Relaxed structures: P63/mmc Cd(0001) on Fm-3m Cu(111)

3 cells of Cd(0001) on 4 of Cu(111), with [01-10] along [10-1]; the film is strained by −2.2% and −2.2% in the plane and +5.0% along its normal. The learned potential PET-MAD placed the film on the substrate, for up to three pairs of terminations. DFT then relaxed up to 6 Å on each side of the interface, with the rest of the substrate held and the rest of the film rigid, and the same atoms of each slab alone.

The interface (Cd15Cu24), relaxed in r2SCAN+rVV10:
39
Lattice="5.0479 0 0 -2.5239 4.3716 0 0 0 38.4" pbc="T T F"
Cu 1.262 0.724 7.176
Cu 3.787 0.724 7.176
Cu 0.001 2.909 7.176
Cu 2.525 2.909 7.176
Cu 0 1.452 9.203
Cu 2.524 1.452 9.203
Cu -1.262 3.638 9.203
Cu 1.262 3.638 9.203
Cu 0.005 0.002 11.236
Cu 2.529 0.002 11.236
Cu -1.257 2.188 11.236
Cu 1.267 2.188 11.236
Cu 1.277 0.729 13.28
Cu 3.8 0.729 13.282
Cu 0.014 2.915 13.28
Cu 2.538 2.913 13.28
Cu 0.025 1.455 15.327
Cu 2.552 1.454 15.334
Cu -1.234 3.64 15.324
Cu 1.282 3.635 15.327
Cu -2.488 4.355 17.339
Cu -1.214 2.183 17.374
Cu 1.305 2.165 17.373
Cu 0.045 4.366 17.375
Cd 2.6 1.473 19.731
Cd 0.081 2.927 19.725
Cd 0.08 0.016 20.005
Cd 3.451 0.027 22.691
Cd 0.944 1.493 22.652
Cd -1.58 2.931 22.667
Cd 0.104 0.044 25.558
Cd 2.628 1.501 25.558
Cd 0.104 2.958 25.558
Cd 3.47 0.038 28.467
Cd 0.946 1.496 28.467
Cd -1.578 2.953 28.467
Cd 0.105 0.042 31.376
Cd 2.629 1.5 31.376
Cd 0.105 2.957 31.376

The strained slab of P63/mmc Cd(0001) alone (Cd15), relaxed in r2SCAN+rVV10:
15
Lattice="5.0479 0 0 -2.5239 4.3716 0 0 0 25.6" pbc="T T F"
Cd 0.115 0.086 6.989
Cd 2.64 1.546 7.029
Cd 0.116 3.002 7.014
Cd 3.471 0.065 9.924
Cd 0.947 1.521 9.909
Cd -1.579 2.979 9.925
Cd 0.102 0.029 12.794
Cd 2.626 1.486 12.794
Cd 0.102 2.944 12.794
Cd 3.469 0.024 15.702
Cd 0.944 1.481 15.702
Cd -1.579 2.938 15.702
Cd 0.103 0.028 18.612
Cd 2.627 1.485 18.612
Cd 0.103 2.942 18.612
